Relaxed surfaces of CaSO4 (P6222)

Miller indices refer to the conventional cell with roughly a = 7.0 Å, c = 6.3 Å. A slab's termination, or an adsorbate's site, needn't be the most stable one. Unless it was free, the lattice is the bulk crystal's, which may come from another functional.

A (10-10) slab (6 Ca, 24 O and 6 S atoms), relaxed in r2SCAN with the first 16 atoms held:
36
Lattice="6.2798 0 0 0 6.9869 0 0 0 26.0659" pbc="T T F"
O 0.158 0.846 10.855
O 1.936 6.141 10.855
S 1.047 0 11.68
Ca 4.187 0 11.68
O 1.936 0.846 12.505
O 0.158 6.141 12.505
O 4.344 1.455 13.561
O 4.029 5.532 13.561
O 6.122 2.884 14.386
O 2.251 4.103 14.386
Ca 2.093 1.747 14.706
S 5.233 1.747 14.706
Ca 0 5.24 14.706
S 3.14 5.24 14.706
O 6.122 0.61 15.025
O 2.251 6.377 15.025
O 4.179 1.915 7.538
O 4.194 5.072 7.538
O 2.254 0.611 8.307
O 6.119 6.376 8.307
S 3.183 1.741 8.592
S 5.19 5.246 8.592
Ca 6.265 1.718 8.704
O 2.276 2.918 8.734
O 6.097 4.069 8.734
Ca 2.108 5.269 8.704
O 3.923 1.512 9.863
O 4.45 5.474 9.863
O 4.335 2.037 15.85
O 4.038 4.95 15.85
O 1.788 2.515 16.9
O 0.305 4.472 16.9
Ca 4.187 3.493 17.62
S 1.047 3.493 17.753
O 0.003 2.832 18.563
O 2.09 4.155 18.563

A (11-20) slab (9 Ca, 36 O and 9 S atoms), relaxed in r2SCAN:
54
Lattice="6.2798 0 0 0 12.1017 0 0 0 27.7748" pbc="T T F"
O 4.19 9.215 7.585
O 6.275 8.071 8.255
S 5.231 9.048 8.616
Ca 2.088 9.157 8.75
O 5.976 10.324 8.864
O 4.113 0.756 9.527
O 2.219 11.311 9.503
O 4.49 8.642 9.85
S 3.139 0.039 10.34
Ca 6.201 12.04 10.407
O 1.933 8.763 11.015
O 2.216 0.943 11.081
O 4.113 3.445 11.111
O 3.895 11.286 11.295
O 6.052 1.988 11.555
O 0.148 10.217 11.858
S 5.141 3.05 12.069
Ca 4.183 9.062 12.119
Ca 2.034 2.972 12.236
S 1.039 9.073 12.159
O 6.056 4.171 12.414
O 0.161 7.923 12.443
O 4.003 6.85 13.02
O 2.225 5.187 13.075
O 4.433 2.545 13.283
O 1.925 9.395 13.292
Ca 0 6.017 13.887
S 3.14 6.024 13.887
O 1.846 2.545 14.492
O 4.354 9.395 14.483
O 4.054 5.187 14.699
O 2.277 6.85 14.755
O 6.118 7.923 15.331
O 0.224 4.171 15.361
Ca 4.246 2.972 15.539
S 5.241 9.073 15.615
S 1.139 3.05 15.705
Ca 2.097 9.062 15.655
O 6.132 10.217 15.916
O 0.227 1.988 16.219
O 2.385 11.286 16.479
O 4.064 0.943 16.694
O 2.166 3.445 16.663
O 4.347 8.763 16.76
S 3.141 0.039 17.434
Ca 0.078 12.04 17.368
O 1.79 8.642 17.925
O 2.167 0.756 18.248
O 4.061 11.311 18.271
O 0.304 10.324 18.911
Ca 4.191 9.157 19.024
S 1.049 9.048 19.159
O 0.004 8.071 19.519
O 2.09 9.215 20.19

A (21-30) slab (15 Ca, 60 O and 15 S atoms), relaxed in r2SCAN with the first 44 atoms held:
90
Lattice="6.2798 0 0 0 18.4856 0 0 0 28.4975" pbc="T T F"
O 4.029 0.01 11.769
O 1.936 10.432 11.839
O 6.122 2.782 11.857
Ca 2.093 3.961 11.927
S 5.233 3.961 11.927
O 6.122 5.14 11.997
O 1.936 15.976 12.014
O 4.029 7.913 12.084
O 2.251 6.292 12.396
O 0.158 17.574 12.567
O 4.344 10.662 13.037
O 4.344 3.862 13.104
Ca 0 7.262 13.07
S 3.14 7.262 13.07
S 1.047 16.505 13.07
Ca 4.187 16.505 13.07
O 0.158 15.436 13.573
O 2.251 8.232 13.745
O 4.029 6.612 14.056
O 6.122 9.384 14.144
O 1.936 17.034 14.126
Ca 2.093 10.563 14.214
S 5.233 10.563 14.214
O 1.936 4.093 14.301
O 6.122 11.742 14.284
O 4.029 14.515 14.371
O 2.251 12.894 14.683
O 0.158 5.69 14.854
O 4.344 17.264 15.324
S 1.047 4.621 15.357
Ca 4.187 4.621 15.357
O 4.344 10.464 15.391
Ca 0 13.864 15.357
S 3.14 13.864 15.357
O 0.158 3.552 15.86
O 2.251 14.834 16.032
O 4.029 13.214 16.343
O 1.936 5.15 16.413
O 6.122 15.986 16.431
Ca 2.093 17.165 16.501
S 5.233 17.165 16.501
O 1.936 10.695 16.588
O 6.122 18.344 16.571
O 4.029 2.631 16.658
O 4.231 13.037 7.537
O 2.155 11.732 7.786
S 3.194 12.534 8.45
O 4.265 16.063 8.524
Ca 0.054 12.565 8.641
O 2.442 13.637 9.135
O 6.169 14.736 9.352
O 3.95 11.752 9.484
S 5.247 15.893 9.589
O 4.231 1.217 9.747
Ca 2.179 15.861 9.701
O 6.172 17.054 9.692
O 2.108 9.256 9.791
O 2.318 18.193 10.041
O 0.236 10.825 10.126
S 3.251 0.674 10.683
S 1.147 9.807 10.741
Ca 0.026 0.623 10.837
O 4.331 4.057 10.776
Ca 4.197 9.91 10.838
O 4.5 15.683 10.857
O 2.338 1.717 11.246
O 0.212 8.776 11.263
O 2.255 1.006 16.965
O 0.359 12.479 17.2
O 4.487 5.494 17.516
Ca 4.212 11.276 17.549
S 3.139 1.978 17.633
Ca 6.277 1.99 17.688
S 1.116 11.29 17.697
O 4.334 17.064 17.676
O 0.078 10.358 18.179
O 2.248 2.95 18.31
O 4.021 1.328 18.631
Ca 2.067 5.207 18.706
O 2.116 11.652 18.719
O 5.967 4.018 18.808
S 5.219 5.316 18.806
O 1.789 17.172 18.827
O 6.259 6.346 18.992
O 0.304 0.529 19.484
O 4.17 5.339 19.846
Ca 4.179 17.855 19.826
S 1.043 17.804 19.959
O 6.277 16.909 20.493
O 2.084 18.155 20.946
